Relaxed crystal structures

CdAl2SnAs4 (I-4), relaxed in r2SCAN:
{"group": "I-4", "cell": {"a": 5.88, "c": 11.729}, "sites": [["Al", "2a", 0, 0, 0], ["Cd", "2c", 0, 0.5, 0.25], ["Sn", "2b", 0, 0, 0.5], ["Al", "2d", 0, 0.5, 0.75], ["As", "8g", 0.2257, 0.2511, 0.8741]]}

CsCdAl2As3 (Ama2), relaxed in r2SCAN:
{"group": "Ama2", "cell": {"a": 7.179, "b": 10.171, "c": 10.335}, "sites": [["Cs", "4b", 0.25, 0.758, 0], ["Cd", "4b", 0.25, 0.1274, 0.1288], ["Al", "4b", 0.25, 0.3795, 0.8805], ["Al", "4a", 0, 0, 0.7426], ["As", "4b", 0.25, 0.1287, 0.8632], ["As", "4b", 0.25, 0.3887, 0.1203], ["As", "4a", 0, 0, 0.2704]]}

TiCdAl2As4 (I-4), relaxed in r2SCAN:
{"group": "I-4", "cell": {"a": 5.851, "c": 11.383}, "sites": [["Al", "2a", 0, 0, 0], ["Cd", "2c", 0, 0.5, 0.25], ["Ti", "2b", 0, 0, 0.5], ["Al", "2d", 0, 0.5, 0.75], ["As", "8g", 0.2347, 0.265, 0.8813]]}

LiCdAl3As4 (P-43m), relaxed in r2SCAN:
{"group": "P-43m", "cell": {"a": 5.848}, "sites": [["Cd", "1a", 0, 0, 0], ["Li", "1b", 0.5, 0.5, 0.5], ["Al", "3c", 0, 0.5, 0.5], ["As", "4e", 0.2569, 0.2569, 0.2569]]}

CdAl3SnAs5 (P1), relaxed in r2SCAN:
{"group": "P1", "cell": {"a": 5.848, "b": 7.143, "c": 7.144, "alpha": 80.32, "beta": 65.78, "gamma": 65.84}, "sites": [["Cd", "1a", 0, 0, 0], ["Sn", "1a", 0.8177, 0.5925, 0.7921], ["Al", "1a", 0.6068, 0.1969, 0.585], ["Al", "1a", 0.4081, 0.7986, 0.3953], ["Al", "1a", 0.2161, 0.395, 0.1983], ["As", "1a", 0.1911, 0.2959, 0.8953], ["As", "1a", 0.9592, 0.908, 0.6747], ["As", "1a", 0.7572, 0.4929, 0.4794], ["As", "1a", 0.5304, 0.0998, 0.3106], ["As", "1a", 0.3613, 0.687, 0.1109]]}

CdAl3PbAs5 (P1), relaxed in r2SCAN:
{"group": "P1", "cell": {"a": 5.887, "b": 7.183, "c": 7.207, "alpha": 80.48, "beta": 65.81, "gamma": 65.8}, "sites": [["Cd", "1a", 0, 0, 0], ["Pb", "1a", 0.8198, 0.5899, 0.7913], ["Al", "1a", 0.6119, 0.1939, 0.581], ["Al", "1a", 0.4099, 0.7971, 0.3921], ["Al", "1a", 0.2184, 0.39, 0.1983], ["As", "1a", 0.2063, 0.2845, 0.8952], ["As", "1a", 0.9666, 0.9138, 0.6713], ["As", "1a", 0.7568, 0.4891, 0.4695], ["As", "1a", 0.5328, 0.0967, 0.3097], ["As", "1a", 0.3491, 0.6866, 0.1174]]}

CdAl3PbAs5 (P1), relaxed in r2SCAN:
{"group": "P1", "cell": {"a": 5.886, "b": 7.179, "c": 13.164, "alpha": 89.71, "beta": 89.95, "gamma": 65.77}, "sites": [["Cd", "1a", 0, 0, 0], ["Pb", "1a", 0.6947, 0.5992, 0.1023], ["Al", "1a", 0.3944, 0.2009, 0.2028], ["Al", "1a", 0.0943, 0.8015, 0.3059], ["Cd", "1a", 0.7897, 0.4087, 0.4056], ["Pb", "1a", 0.4909, 0.0059, 0.5065], ["Al", "1a", 0.1995, 0.6022, 0.6142], ["Al", "1a", 0.9048, 0.2059, 0.7119], ["Al", "1a", 0.5923, 0.8003, 0.8014], ["Al", "1a", 0.2949, 0.3966, 0.8973], ["As", "1a", 0.2774, 0.9191, 0.1649], ["As", "1a", 0.0269, 0.4979, 0.2579], ["As", "1a", 0.7031, 0.0979, 0.3414], ["As", "1a", 0.3593, 0.6967, 0.4589], ["As", "1a", 0.0748, 0.3266, 0.5676], ["As", "1a", 0.8195, 0.9001, 0.6669], ["As", "1a", 0.5044, 0.5013, 0.7556], ["As", "1a", 0.2163, 0.0995, 0.8476], ["As", "1a", 0.9041, 0.692, 0.9372], ["As", "1a", 0.5661, 0.2908, 0.0494]]}

CdAl3PbAs5 (R3m), relaxed in r2SCAN:
{"group": "R3m", "cell": {"a": 4.185, "c": 50.747}, "sites": [["As", "3a", 0, 0, 0], ["Al", "3a", 0, 0, 0.0469], ["As", "3a", 0, 0, 0.3956], ["As", "3a", 0, 0, 0.4443], ["Al", "3a", 0, 0, 0.7925], ["As", "3a", 0, 0, 0.8396], ["Cd", "3a", 0, 0, 0.1877], ["Al", "3a", 0, 0, 0.895], ["As", "3a", 0, 0, 0.2431], ["Pb", "3a", 0, 0, 0.6393]]}
